Relaxed point defects in TiZr2GeO8 (I-42m)

Each is one defect in a periodic cell, named by the atoms that it adds and removes. Nearby atoms may have rearranged, and its site needn't be the most stable one. Unless it was free, the lattice is the bulk crystal's, which may come from another functional.

O in place of one Zr atom (Ge8O65Ti8Zr15, charge +1, atomic moments summing to 0.8 μB), loosely relaxed in r2SCAN:
96
Lattice="-9.9488 0 0 0 -9.9488 0 -4.9744 -4.9744 10.094" pbc="T T T"
Ge -7.479 -7.382 0.006
Ge -7.445 -2.495 0.032
Ti -4.939 -0.09 0.001
Ti -5.009 -4.927 0.09
O -8.514 -6.218 0.867
O -6.283 -3.543 0.893
O -8.517 -1.408 0.938
O -1.69 -8.29 1.045
O -3.639 -6.339 1.017
O -3.521 -1.402 0.956
O -6.583 -8.468 1.086
O -1.374 -3.33 1.054
O -9.111 -9.029 1.374
O -1.05 -5.374 1.354
O -4.152 -9.048 1.535
O -5.981 -5.893 1.54
O -8.902 -3.893 1.498
O -5.94 -0.961 1.545
O -0.89 -0.769 1.495
O -4.003 -3.994 1.559
O -1.072 -7.639 2.132
Zr -2.616 -10.093 2.495
Zr -7.498 -9.905 2.549
Zr -5.031 -7.452 2.496
Zr -7.63 -5.097 2.587
Zr -9.966 -2.473 2.557
Zr -5.089 -2.546 2.557
Zr -2.558 -4.95 2.689
O -11.31 -8.352 3.21
O -3.495 -11.567 3.527
O -8.402 -11.545 3.535
O -3.459 -6.592 3.545
O -6.357 -8.529 3.615
O -8.429 -6.58 3.649
O -6.585 -3.516 3.551
O -11.524 -3.373 3.623
O -11.064 -10.899 4.031
O -6.056 -11.077 4.123
O -8.681 -9.038 4.124
O -3.717 -8.961 4.099
O -6.042 -6.11 4.075
O -8.972 -3.96 4.088
O -3.964 -3.949 4.139
O -11.248 -5.948 4.234
Ti -7.528 -7.487 4.945
Ge -4.946 -9.951 4.991
Ge -9.919 -9.936 5.019
Ti -7.467 -2.508 5.049
Ti -2.547 -12.438 5.112
Ti -2.548 -7.309 5.135
Ge -10.002 -5.012 5.091
Ge -5.049 -5.024 5.068
O -11.014 -8.786 5.852
O -8.943 -11.024 6.048
O -3.902 -11.05 5.968
O -3.899 -6.051 5.994
O -6.05 -3.918 6.035
O -5.96 -8.947 6.064
O -8.936 -6.039 6.08
O -11.009 -3.908 6.095
O -11.472 -11.48 6.525
O -6.504 -6.508 6.546
O -6.546 -11.526 6.58
O -8.389 -8.417 6.567
O -3.422 -8.391 6.579
O -8.401 -3.441 6.581
O -3.424 -3.444 6.617
O -11.509 -6.514 6.656
Zr -9.963 -12.449 7.545
Zr -12.405 -9.928 7.509
Zr -7.397 -9.919 7.525
Zr -5.01 -7.493 7.537
Zr -5.003 -12.45 7.589
Zr -9.929 -7.478 7.557
Zr -7.452 -4.988 7.584
Zr -12.377 -4.946 7.63
O -13.874 -10.937 8.512
O -10.787 -9.115 8.486
O -5.88 -14.025 8.629
O -5.891 -9.009 8.622
O -13.895 -6.002 8.554
O -8.934 -6.01 8.633
O -10.834 -14.004 8.661
O -8.776 -11.082 8.655
O -11.276 -11.412 9.139
O -6.23 -11.422 9.147
O -13.408 -8.584 9.132
O -6.343 -6.441 9.123
O -8.448 -13.616 9.191
O -13.458 -13.531 9.184
O -8.504 -8.601 9.161
O -11.307 -6.434 9.174
Ge -7.684 -12.15 9.854
Ti -14.706 -9.918 10.029
Ti -14.825 -5.092 9.982
Ge -7.477 -7.464 10.051

O in place of one Zr atom (Ge8O65Ti8Zr15, charge -1, atomic moments summing to 0.9 μB), loosely relaxed in r2SCAN:
96
Lattice="-9.9488 0 0 0 -9.9488 0 -4.9744 -4.9744 10.094" pbc="T T T"
Ge -2.456 -7.516 0.005
Ge -7.449 -2.472 0.032
Ti -5.033 -0.012 0.012
Ti -0.047 -0.022 0.01
Ge -2.375 -2.523 0.147
O -1.643 -8.921 0.77
O -8.464 -6.22 0.82
O -1.475 -3.933 0.933
O -6.354 -3.548 0.924
O -6.503 -8.496 0.956
O -3.485 -6.413 0.977
O -8.582 -1.517 1.001
O -3.612 -1.463 0.968
O -9.135 -9.173 1.408
O -1.137 -1.337 1.385
O -4.109 -9.041 1.507
O -5.908 -5.929 1.453
O -9.056 -4.065 1.547
O -5.982 -0.924 1.55
O -4.053 -4.057 1.579
O -1.02 -6.475 1.877
Zr -2.491 -10.03 2.41
Zr -7.568 -9.84 2.485
Zr -4.959 -7.432 2.463
Zr -7.505 -5.082 2.524
Zr -5.035 -2.476 2.533
O -10.429 -7.449 2.616
Zr -2.523 -4.946 2.64
Zr -9.873 -2.492 2.606
O -11.364 -8.184 3.285
O -8.348 -11.506 3.548
O -3.426 -11.516 3.516
O -6.36 -8.479 3.514
O -6.558 -3.477 3.499
O -11.503 -3.341 3.55
O -8.328 -6.512 3.637
O -3.478 -6.528 3.554
O -10.926 -10.802 3.903
O -5.979 -6.069 4.021
O -3.685 -8.921 4.078
O -8.926 -3.926 4.091
O -3.895 -3.928 4.1
O -5.981 -11.087 4.153
O -8.632 -8.972 4.166
O -11.282 -5.838 4.32
Ti -7.461 -7.474 4.928
Ge -9.89 -9.882 5.021
Ge -4.916 -9.898 4.975
Ge -5.011 -4.978 5.027
Ti -7.414 -12.418 5.055
Ti -2.544 -12.409 5.083
Ti -12.454 -7.287 5.111
Ge -9.982 -4.926 5.12
O -10.993 -8.752 5.867
O -6.025 -3.832 5.943
O -8.907 -11.002 6.016
O -3.891 -11.001 5.962
O -5.969 -8.861 5.978
O -3.895 -5.998 5.999
O -8.953 -6.013 6.069
O -11.007 -3.812 6.071
O -11.451 -11.397 6.445
O -6.491 -6.43 6.477
O -8.392 -3.421 6.54
O -3.434 -3.403 6.55
O -6.556 -11.472 6.65
O -8.372 -8.357 6.609
O -3.416 -8.342 6.593
O -11.519 -6.488 6.694
Zr -12.401 -9.906 7.492
Zr -5.033 -7.421 7.534
Zr -9.926 -12.394 7.565
Zr -4.984 -12.42 7.572
Zr -7.455 -9.875 7.582
Zr -9.906 -7.409 7.596
Zr -7.486 -4.978 7.566
Zr -12.458 -4.923 7.623
O -5.903 -14.01 8.486
O -13.916 -10.868 8.474
O -10.858 -8.99 8.516
O -5.856 -9.023 8.539
O -10.902 -13.954 8.6
O -8.949 -10.853 8.595
O -13.961 -5.943 8.592
O -9.018 -5.863 8.617
O -13.521 -13.452 9.1
O -8.562 -13.418 9.08
O -11.33 -11.367 9.05
O -6.433 -6.493 9.059
O -13.465 -8.562 9.177
O -8.508 -8.495 9.224
O -11.366 -6.356 9.197
O -6.236 -11.42 9.306
Ge -12.444 -12.372 10.029
Ti -14.734 -9.901 10.019
Ti -9.895 -9.895 10.081

O in place of one Zr atom (Ge8O65Ti8Zr15, charge -3, atomic moments summing to 0.9 μB), loosely relaxed in r2SCAN:
96
Lattice="-9.9488 0 0 0 -9.9488 0 -4.9744 -4.9744 10.094" pbc="T T T"
Ti -4.967 -4.937 0.012
Ge -2.447 -2.511 0.01
Ti -9.931 -9.88 0.057
Ti -9.931 -5.063 0.113
O -1.548 -8.805 0.74
O -6.382 -8.515 0.913
O -8.385 -6.232 0.885
O -6.26 -3.537 0.856
O -3.493 -6.447 0.98
O -1.367 -3.576 0.95
O -8.472 -1.492 1.011
O -3.49 -1.443 0.993
O -8.941 -9.059 1.383
O -0.934 -5.95 1.41
O -4.036 -9.036 1.503
O -5.872 -5.913 1.526
O -3.963 -4.078 1.548
O -0.891 -1.044 1.487
O -5.881 -0.933 1.526
O -8.968 -4.037 1.569
Zr -2.414 -9.993 2.41
Zr -7.487 -9.914 2.487
Zr -4.902 -7.453 2.49
Zr -2.345 -5.035 2.495
Zr -9.892 -2.514 2.536
Zr -4.952 -2.518 2.511
Zr -7.543 -5.155 2.573
O -10.638 -8.684 3.143
O -1.839 -8.048 3.263
O -6.539 -3.481 3.44
O -3.411 -11.451 3.517
O -6.371 -8.451 3.474
O -11.492 -3.376 3.507
O -8.379 -11.536 3.551
O -3.512 -6.403 3.572
O -8.388 -6.589 3.68
O -5.991 -11.087 4.083
O -11 -10.936 4.088
O -3.829 -8.839 4.113
O -6.017 -6.075 4.069
O -8.877 -3.957 4.114
O -3.928 -3.809 4.106
O -11.211 -5.882 4.237
O -8.468 -9.125 4.259
Ti -2.502 -12.379 5.035
Ge -9.892 -9.873 5.033
Ge -4.972 -9.915 4.976
Ti -7.458 -7.519 4.951
Ge -4.981 -4.95 4.976
Ti -7.429 -2.522 5.001
Ti -2.539 -7.256 5.127
Ge -9.991 -4.937 5.103
O -10.997 -8.69 5.808
O -6.068 -3.878 5.91
O -3.919 -10.966 5.978
O -6.005 -8.877 5.994
O -3.921 -5.967 6.009
O -11.011 -3.777 6.006
O -8.974 -11.008 6.067
O -8.973 -5.98 6.106
O -6.555 -11.462 6.518
O -6.527 -6.486 6.541
O -3.446 -3.383 6.543
O -11.529 -11.407 6.557
O -8.413 -8.363 6.617
O -3.428 -8.319 6.609
O -8.393 -3.395 6.565
O -11.533 -6.434 6.652
Zr -5.014 -12.397 7.529
Zr -9.961 -12.372 7.562
Zr -12.507 -9.909 7.575
Zr -7.471 -9.928 7.557
Zr -9.951 -7.402 7.581
Zr -5.04 -7.446 7.606
Zr -7.483 -4.976 7.559
Zr -12.5 -4.895 7.611
O -5.879 -14 8.444
O -10.903 -13.974 8.55
O -10.884 -9.01 8.462
O -13.997 -10.894 8.55
O -8.981 -10.859 8.611
O -5.942 -9.016 8.574
O -13.964 -5.92 8.607
O -8.989 -5.907 8.639
O -8.591 -13.458 9.103
O -13.506 -13.437 9.094
O -11.332 -11.365 9.122
O -6.397 -11.434 9.073
O -6.417 -6.421 9.099
O -13.483 -8.535 9.155
O -8.565 -8.508 9.185
O -11.354 -6.365 9.167
Ti -9.974 -14.906 10.089
Ge -7.442 -12.475 10.064
Ge -12.435 -12.406 10.081
Ge -12.408 -7.476 10.088

O in place of one Ti atom (Ge8O65Ti7Zr16, charge -2), loosely relaxed in r2SCAN:
96
Lattice="-9.9488 0 0 0 -9.9488 0 -4.9744 -4.9744 10.094" pbc="T T T"
Ge -2.391 -2.39 0.037
O -9.339 -9.234 0.2
Ge -7.298 -7.298 0.171
O -6.384 -8.612 0.935
O -8.624 -6.397 0.929
O -3.603 -6.395 0.917
O -1.459 -3.677 0.859
O -6.403 -3.59 0.909
O -3.678 -1.457 0.859
O -1.576 -8.389 1.207
O -8.394 -1.558 1.193
O -6.095 -6.087 1.377
O -8.968 -8.967 1.543
O -1.239 -1.235 1.455
O -4.073 -9.072 1.561
O -0.955 -5.888 1.567
O -9.074 -4.072 1.558
O -4.104 -4.098 1.566
O -5.889 -0.949 1.568
Zr -2.451 -9.945 2.484
Zr -4.926 -7.47 2.493
Zr -2.499 -4.973 2.515
Zr -7.471 -4.92 2.491
Zr -4.976 -2.493 2.513
Zr -9.948 -2.449 2.478
Zr -7.402 -10.05 2.561
Zr -10.049 -7.398 2.564
O -3.443 -11.509 3.497
O -6.505 -8.385 3.489
O -3.369 -6.565 3.495
O -8.379 -6.508 3.485
O -11.504 -3.446 3.496
O -6.561 -3.373 3.491
O -8.475 -11.444 3.648
O -11.434 -8.483 3.659
O -5.97 -5.974 3.937
O -11.017 -11.021 4.058
O -6.066 -10.997 4.1
O -8.867 -8.87 4.063
O -3.899 -8.87 4.098
O -10.994 -6.068 4.101
O -8.867 -3.901 4.097
O -3.899 -3.905 4.151
Ge -9.949 -9.947 5.009
Ge -4.971 -9.938 5.039
Ti -7.446 -7.448 4.985
Ge -9.936 -4.971 5.04
Ti -2.511 -2.515 5.028
Ti -7.519 -12.418 5.076
Ti -12.415 -7.52 5.079
Ge -4.997 -5.002 5.065
O -8.905 -10.98 6.033
O -3.922 -11.047 5.961
O -10.978 -8.907 6.039
O -6.047 -8.855 5.959
O -8.854 -6.051 5.957
O -3.871 -6.047 5.977
O -11.046 -3.923 5.961
O -6.048 -3.87 5.963
O -6.401 -6.403 6.36
O -11.518 -11.52 6.522
O -6.551 -11.457 6.569
O -3.417 -8.438 6.566
O -8.342 -8.345 6.578
O -11.456 -6.551 6.571
O -8.437 -3.419 6.564
O -3.452 -3.456 6.693
Zr -9.982 -12.452 7.566
Zr -5.055 -12.438 7.569
Zr -12.456 -9.987 7.567
Zr -7.473 -9.918 7.591
Zr -9.912 -7.469 7.591
Zr -4.999 -7.429 7.552
Zr -12.436 -5.055 7.578
Zr -7.423 -4.996 7.552
O -10.947 -13.986 8.536
O -13.987 -10.96 8.538
O -10.886 -9.011 8.55
O -5.846 -9.045 8.493
O -9.035 -5.847 8.495
O -6.211 -13.721 8.551
O -9.015 -10.884 8.551
O -13.698 -6.241 8.567
O -6.503 -6.51 8.851
O -11.37 -11.368 9.049
O -8.676 -13.471 9.208
O -6.432 -11.27 9.211
O -13.47 -8.694 9.21
O -8.52 -8.518 9.187
O -11.258 -6.427 9.212
O -13.444 -13.492 9.317
Ti -9.912 -9.897 10.049
Ge -12.497 -7.435 10.047
Ge -7.449 -12.483 10.067
Ti -4.995 -9.961 10.069
Ti -9.954 -4.994 10.071

O in place of one Ti atom (Ge8O65Ti7Zr16, charge -4), loosely relaxed in r2SCAN:
96
Lattice="-9.9488 0 0 0 -9.9488 0 -4.9744 -4.9744 10.094" pbc="T T T"
O -8.935 -8.909 0.464
O -6.37 -8.54 0.906
O -8.529 -6.354 0.906
O -3.577 -6.42 0.91
O -6.42 -3.581 0.92
O -1.446 -3.646 0.86
O -3.649 -1.446 0.86
O -1.565 -8.405 1.213
O -8.41 -1.551 1.204
O -4.036 -4.037 1.438
O -5.909 -5.913 1.524
O -0.943 -5.893 1.54
O -1.212 -1.209 1.548
O -5.897 -0.952 1.54
O -4.082 -9.082 1.589
O -9.077 -4.072 1.588
O -9.021 -9.019 1.883
Zr -2.437 -9.93 2.499
Zr -4.955 -7.459 2.481
Zr -7.459 -4.956 2.483
Zr -2.529 -4.984 2.451
Zr -4.983 -2.532 2.456
Zr -9.932 -2.433 2.5
Zr -7.375 -10.041 2.589
Zr -10.044 -7.377 2.587
O -3.456 -11.524 3.492
O -6.494 -8.389 3.503
O -3.352 -6.588 3.462
O -8.387 -6.502 3.501
O -11.52 -3.46 3.49
O -6.582 -3.357 3.47
O -8.475 -11.421 3.686
O -11.412 -8.483 3.69
O -3.972 -3.977 3.903
O -6.012 -6.012 4.045
O -11.029 -11.032 4.118
O -6.043 -10.995 4.096
O -3.882 -8.875 4.134
O -10.995 -6.047 4.096
O -8.873 -3.888 4.132
O -8.832 -8.84 4.226
Ti -7.451 -7.453 5.027
Ge -4.951 -4.951 5.038
Ti -2.522 -2.524 4.958
Ti -7.53 -12.44 5.106
Ge -9.952 -9.952 5.056
Ge -4.976 -9.935 5.056
Ti -12.439 -7.53 5.103
Ge -9.935 -4.978 5.054
O -3.901 -6.115 5.918
O -6.112 -3.904 5.926
O -3.927 -11.048 5.969
O -6.06 -8.862 5.972
O -8.861 -6.06 5.972
O -11.047 -3.926 5.966
O -8.953 -11.02 6.079
O -11.017 -8.954 6.083
O -3.616 -3.615 6.232
O -6.453 -6.453 6.466
O -11.592 -11.592 6.589
O -6.57 -11.462 6.554
O -3.428 -8.458 6.607
O -8.359 -8.358 6.626
O -11.463 -6.57 6.553
O -8.458 -3.43 6.607
Zr -4.971 -12.469 7.499
Zr -12.472 -4.97 7.496
Zr -10.01 -12.453 7.62
Zr -12.452 -10.01 7.62
Zr -7.478 -9.932 7.615
Zr -9.935 -7.482 7.615
Zr -4.984 -7.415 7.589
Zr -7.418 -4.989 7.59
O -10.862 -14.089 8.516
O -6.168 -13.681 8.522
O -13.228 -13.225 8.518
O -14.084 -10.859 8.517
O -5.893 -8.996 8.514
O -13.697 -6.147 8.512
O -8.999 -5.897 8.514
O -9.033 -10.908 8.575
O -10.903 -9.04 8.579
O -6.459 -6.457 8.941
O -8.523 -8.526 9.14
O -8.631 -13.507 9.225
O -11.396 -11.402 9.184
O -6.456 -11.239 9.207
O -13.505 -8.619 9.223
O -11.246 -6.461 9.205
Ge -12.578 -12.575 10.063
Ge -7.407 -12.495 10.061
Ti -9.982 -9.989 10.078
Ti -4.997 -9.942 10.081
Ge -12.489 -7.413 10.076
Ge -7.407 -7.406 10.079
Ti -9.948 -5 10.08

O in place of one Ti atom (Ge8O65Ti7Zr16, charge -1, atomic moments summing to 0.9 μB), loosely relaxed in r2SCAN:
96
Lattice="-9.9488 0 0 0 -9.9488 0 -4.9744 -4.9744 10.094" pbc="T T T"
Ge -2.388 -2.391 0.034
O -9.304 -9.281 0.248
Ge -7.206 -7.207 0.285
O -3.614 -6.398 0.922
O -1.459 -3.675 0.858
O -6.4 -3.612 0.908
O -3.669 -1.455 0.861
O -6.408 -8.637 0.954
O -8.638 -6.412 0.956
O -1.517 -8.407 1.138
O -8.397 -1.527 1.154
O -6.104 -6.103 1.393
O -1.228 -1.233 1.432
O -0.967 -5.893 1.548
O -4.058 -9.06 1.561
O -8.995 -8.996 1.559
O -9.066 -4.065 1.561
O -4.1 -4.098 1.577
O -5.885 -0.96 1.551
Zr -2.432 -9.954 2.464
Zr -4.892 -7.467 2.529
Zr -2.479 -4.958 2.515
Zr -7.465 -4.888 2.524
Zr -4.961 -2.48 2.514
Zr -9.948 -2.435 2.467
Zr -7.352 -10.047 2.591
Zr -10.04 -7.352 2.593
O -3.429 -11.491 3.501
O -6.495 -8.37 3.505
O -8.365 -6.495 3.504
O -3.356 -6.542 3.503
O -11.489 -3.431 3.501
O -6.546 -3.353 3.493
O -8.454 -11.45 3.622
O -11.454 -8.452 3.61
O -5.946 -5.947 3.92
O -11 -10.999 4.023
O -6.046 -10.975 4.089
O -8.866 -8.864 4.055
O -3.893 -8.85 4.112
O -10.972 -6.048 4.089
O -8.849 -3.894 4.11
O -3.878 -3.878 4.165
Ge -9.944 -9.945 5.001
Ge -4.964 -9.924 5.048
Ti -7.451 -7.452 5.008
Ge -9.924 -4.962 5.048
Ti -2.51 -2.512 5.029
Ti -7.535 -12.424 5.073
Ti -12.423 -7.536 5.071
Ge -4.984 -4.983 5.056
O -6.06 -3.874 5.948
O -8.906 -10.992 6.012
O -3.927 -11.045 5.968
O -10.996 -8.902 6.002
O -6.059 -8.862 5.967
O -8.864 -6.059 5.966
O -3.882 -6.056 5.962
O -11.046 -3.926 5.967
O -6.418 -6.417 6.351
O -11.514 -11.513 6.502
O -6.565 -11.456 6.545
O -11.458 -6.561 6.545
O -8.361 -8.361 6.576
O -3.424 -8.446 6.569
O -8.448 -3.422 6.568
O -3.459 -3.46 6.734
Zr -5.093 -12.444 7.539
Zr -12.444 -5.092 7.543
Zr -7.426 -5.001 7.547
Zr -10.003 -12.468 7.568
Zr -12.475 -10.005 7.568
Zr -7.479 -9.928 7.586
Zr -9.926 -7.473 7.583
Zr -5.004 -7.426 7.55
O -6.189 -13.751 8.532
O -9.02 -10.896 8.542
O -5.844 -9.06 8.491
O -10.892 -9.022 8.531
O -9.054 -5.845 8.494
O -11.002 -13.984 8.56
O -13.985 -11.007 8.563
O -13.732 -6.211 8.55
O -6.528 -6.532 8.828
O -11.375 -11.373 9.044
O -8.685 -13.478 9.205
O -6.45 -11.284 9.186
O -13.478 -8.694 9.206
O -8.528 -8.525 9.199
O -11.274 -6.447 9.188
O -13.527 -13.529 9.47
Ti -9.877 -9.867 10.023
Ge -7.469 -12.476 10.07
Ti -5.006 -9.964 10.062
Ge -12.485 -7.458 10.057
Ti -9.961 -5.003 10.064

O in place of one Ti atom (Ge8O65Ti7Zr16, charge -3, atomic moments summing to 0.9 μB), loosely relaxed in r2SCAN:
96
Lattice="-9.9488 0 0 0 -9.9488 0 -4.9744 -4.9744 10.094" pbc="T T T"
Ge -2.381 -2.383 0.056
O -9.198 -9.564 0.521
O -3.684 -1.421 0.848
O -6.496 -8.581 0.911
O -8.632 -6.574 0.895
O -3.569 -6.391 0.906
O -1.413 -3.678 0.854
O -6.373 -3.572 0.915
O -1.574 -8.405 1.187
O -8.409 -1.671 1.225
O -5.948 -5.943 1.466
O -4.025 -4.026 1.5
O -1.284 -1.298 1.511
O -4.112 -9.053 1.57
O -0.95 -5.91 1.558
O -9.052 -4.162 1.569
O -5.918 -0.937 1.55
O -9.213 -9.231 1.839
Zr -2.45 -9.921 2.479
Zr -4.946 -7.436 2.478
Zr -2.503 -4.983 2.478
Zr -7.425 -4.937 2.496
Zr -9.926 -2.491 2.492
Zr -4.976 -2.491 2.478
Zr -7.38 -10.018 2.594
Zr -10.029 -7.39 2.574
O -3.445 -11.503 3.492
O -6.499 -8.378 3.488
O -3.378 -6.557 3.485
O -8.378 -6.496 3.483
O -11.512 -3.461 3.503
O -6.556 -3.37 3.491
O -8.464 -11.428 3.672
O -11.436 -8.468 3.669
O -6.006 -6.003 4.014
O -3.943 -3.929 4.004
O -11.005 -11.012 4.065
O -6.049 -10.979 4.096
O -3.888 -8.86 4.111
O -10.985 -6.061 4.093
O -8.874 -3.881 4.109
O -8.838 -8.823 4.18
Ge -9.947 -9.942 5.028
Ge -4.967 -9.919 5.049
Ti -7.457 -7.436 5.021
Ge -9.933 -4.967 5.041
Ge -4.974 -4.965 5.037
Ti -2.522 -2.514 4.989
Ti -7.517 -12.404 5.102
Ti -12.425 -7.51 5.091
O -3.889 -6.054 5.95
O -3.915 -11.026 5.963
O -6.059 -8.846 5.96
O -8.849 -6.049 5.951
O -11.025 -3.917 5.972
O -6.057 -3.885 5.963
O -8.922 -10.99 6.054
O -11.001 -8.924 6.056
O -6.435 -6.424 6.431
O -3.514 -3.51 6.388
O -11.549 -11.547 6.565
O -6.552 -11.449 6.565
O -3.426 -8.429 6.577
O -8.352 -8.34 6.616
O -11.463 -6.547 6.567
O -8.435 -3.413 6.576
Zr -4.972 -12.454 7.538
Zr -12.468 -4.969 7.541
Zr -9.969 -12.43 7.584
Zr -12.432 -9.961 7.584
Zr -7.458 -9.904 7.614
Zr -9.917 -7.45 7.61
Zr -4.991 -7.402 7.576
Zr -7.413 -4.982 7.579
O -10.916 -13.997 8.531
O -6.23 -13.644 8.541
O -14.018 -10.886 8.513
O -5.848 -9.004 8.503
O -13.692 -6.185 8.536
O -9.029 -5.836 8.493
O -9.01 -10.872 8.561
O -10.876 -8.998 8.567
O -13.4 -13.363 8.81
O -6.482 -6.461 8.904
O -11.363 -11.341 9.124
O -8.678 -13.459 9.218
O -6.432 -11.224 9.212
O -13.459 -8.665 9.21
O -8.492 -8.493 9.185
O -11.252 -6.42 9.208
Ge -12.448 -12.461 9.993
Ge -7.414 -12.484 10.041
Ti -5 -9.969 10.063
Ti -9.916 -9.919 10.084
Ge -12.463 -7.441 10.052
Ti -9.966 -4.985 10.069

O in place of one Ti atom (Ge8O65Ti7Zr16, charge +1, atomic moments summing to 0.9 μB), loosely relaxed in r2SCAN:
96
Lattice="-9.9488 0 0 0 -9.9488 0 -4.9744 -4.9744 10.094" pbc="T T T"
Ge -2.392 -2.391 0.042
O -9.3 -9.279 0.227
Ge -7.185 -7.186 0.29
O -3.615 -6.384 0.906
O -1.454 -3.666 0.886
O -6.39 -3.616 0.916
O -3.676 -1.46 0.881
O -6.437 -8.638 0.975
O -8.631 -6.434 0.983
O -1.557 -8.399 1.119
O -8.396 -1.558 1.156
O -6.093 -6.096 1.39
O -1.242 -1.23 1.372
O -9.023 -9.02 1.55
O -0.983 -5.92 1.537
O -5.906 -0.973 1.539
O -4.071 -9.052 1.571
O -9.063 -4.084 1.572
O -4.101 -4.098 1.587
Zr -2.478 -10.018 2.463
Zr -4.881 -7.44 2.541
Zr -2.478 -4.954 2.52
Zr -7.441 -4.882 2.541
Zr -10.026 -2.475 2.452
Zr -4.957 -2.474 2.523
Zr -7.297 -9.947 2.605
Zr -9.949 -7.296 2.612
O -8.419 -11.482 3.48
O -3.432 -11.499 3.536
O -11.466 -8.428 3.486
O -6.465 -8.334 3.547
O -3.337 -6.539 3.518
O -11.498 -3.439 3.537
O -6.542 -3.337 3.522
O -8.331 -6.476 3.55
O -10.969 -10.978 3.941
O -5.905 -5.905 3.891
O -8.853 -8.866 4.016
O -6.045 -10.943 4.088
O -3.875 -8.849 4.134
O -10.939 -6.051 4.092
O -8.845 -3.884 4.131
O -3.884 -3.881 4.193
Ge -9.946 -9.939 4.95
Ge -4.957 -9.916 5.067
Ti -12.445 -7.527 5.071
Ti -7.447 -7.453 5.064
Ge -9.915 -4.958 5.07
Ge -4.985 -4.986 5.081
Ti -7.514 -2.512 5.084
Ti -2.548 -2.55 5.074
O -8.879 -11.029 5.877
O -11.016 -8.886 5.906
O -3.944 -11.053 5.998
O -6.062 -8.864 5.993
O -8.86 -6.06 5.997
O -3.881 -6.06 5.991
O -11.051 -3.94 5.995
O -6.063 -3.877 5.986
O -6.408 -6.409 6.346
O -11.497 -11.496 6.465
O -6.566 -11.466 6.549
O -11.463 -6.567 6.543
O -8.388 -8.389 6.553
O -3.422 -8.446 6.579
O -8.448 -3.43 6.584
O -3.458 -3.459 6.749
Zr -10.026 -12.492 7.56
Zr -5.102 -12.432 7.555
Zr -12.489 -10.021 7.56
Zr -7.448 -9.923 7.576
Zr -9.927 -7.456 7.577
Zr -4.999 -7.438 7.565
Zr -12.435 -5.109 7.552
Zr -7.443 -5.008 7.564
O -9.02 -10.893 8.48
O -5.84 -9.057 8.515
O -10.896 -9.018 8.5
O -9.063 -5.844 8.516
O -11.033 -13.981 8.586
O -6.227 -13.729 8.606
O -13.975 -11.029 8.592
O -13.736 -6.216 8.604
O -6.551 -6.55 8.808
O -11.37 -11.373 9.031
O -8.727 -13.474 9.203
O -6.453 -11.264 9.175
O -13.477 -8.713 9.209
O -8.527 -8.53 9.204
O -11.273 -6.453 9.178
O -13.531 -13.514 9.464
Ge -7.51 -12.443 10.009
Ti -9.858 -9.853 10.007
Ge -12.451 -7.498 10.031
Ti -5 -9.97 10.072
Ti -9.969 -5 10.074

O in place of one Ge atom (Ge7O65Ti8Zr16, charge +2, atomic moments summing to 1.7 μB), loosely relaxed in r2SCAN:
96
Lattice="-9.9488 0 0 0 -9.9488 0 -4.9744 -4.9744 10.094" pbc="T T T"
Ti -9.922 -9.947 0.02
Ge -7.457 -7.462 0.038
O -1.417 -8.517 0.935
O -3.594 -6.385 0.933
O -6.357 -3.596 0.878
O -8.502 -1.425 0.938
O -3.531 -1.404 0.947
O -6.393 -8.528 1.002
O -8.546 -6.393 0.983
O -1.413 -3.546 0.973
O -4.063 -8.993 1.502
O -0.973 -5.89 1.488
O -8.994 -4.026 1.514
O -4.007 -4.024 1.489
O -5.906 -0.976 1.485
O -8.992 -9.002 1.608
O -5.928 -5.924 1.561
O -0.914 -0.928 1.563
Zr -7.428 -10.036 2.489
Zr -2.527 -9.954 2.455
Zr -5.058 -7.505 2.541
Zr -9.989 -7.403 2.46
Zr -7.492 -5.017 2.543
Zr -2.473 -4.904 2.528
Zr -9.903 -2.491 2.523
Zr -4.955 -2.519 2.504
O -1.706 -8.263 3.439
O -3.399 -11.496 3.518
O -3.464 -6.494 3.487
O -6.503 -3.46 3.471
O -8.414 -11.485 3.555
O -6.692 -8.464 3.606
O -8.442 -6.62 3.578
O -11.462 -3.336 3.568
O -6.009 -11.059 4.085
O -11.221 -10.839 4.149
O -3.988 -8.848 4.079
O -6.046 -6.075 4.132
O -11.042 -5.989 4.077
O -8.841 -3.944 4.1
O -3.885 -3.907 4.084
O -9.508 -9.05 4.151
O -10.24 -9.768 4.987
Ti -2.58 -7.372 5.021
Ge -4.961 -4.963 5.033
Ti -7.414 -2.509 5.043
Ti -12.446 -12.432 5.123
Ge -4.975 -9.968 5.058
Ge -9.931 -4.989 5.057
Ti -7.371 -7.374 5.162
O -11.083 -8.944 5.758
O -8.683 -11.21 6.017
O -3.869 -11.026 5.997
O -5.98 -8.855 6.039
O -3.874 -6.053 5.958
O -8.82 -6.017 6.024
O -10.994 -3.937 6.035
O -6.029 -3.902 5.984
O -8.407 -8.437 6.449
O -11.444 -6.581 6.538
O -11.471 -11.524 6.592
O -6.435 -11.47 6.565
O -3.353 -8.409 6.558
O -6.457 -6.496 6.618
O -3.419 -3.458 6.585
O -8.364 -3.432 6.592
Zr -7.443 -9.939 7.546
Zr -9.936 -12.449 7.578
Zr -4.955 -12.448 7.596
Zr -12.439 -9.999 7.581
Zr -4.904 -7.487 7.598
Zr -9.866 -7.437 7.574
Zr -12.381 -5.007 7.575
Zr -7.423 -4.944 7.61
O -10.851 -9.021 8.435
O -8.991 -10.885 8.542
O -10.886 -13.974 8.613
O -5.877 -13.98 8.588
O -13.959 -10.908 8.599
O -5.907 -8.995 8.594
O -13.94 -5.917 8.561
O -8.968 -5.916 8.588
O -8.509 -13.514 9.141
O -6.385 -11.357 9.13
O -13.492 -8.537 9.131
O -8.496 -8.506 9.095
O -11.332 -6.4 9.114
O -13.484 -13.525 9.19
O -11.354 -11.356 9.186
O -6.34 -6.379 9.177
Ge -7.471 -12.405 10.088
Ti -9.952 -9.974 10.087
Ti -4.983 -9.932 10.081
Ge -12.404 -7.469 10.066
Ge -7.436 -7.456 10.087
Ti -9.93 -4.97 10.081
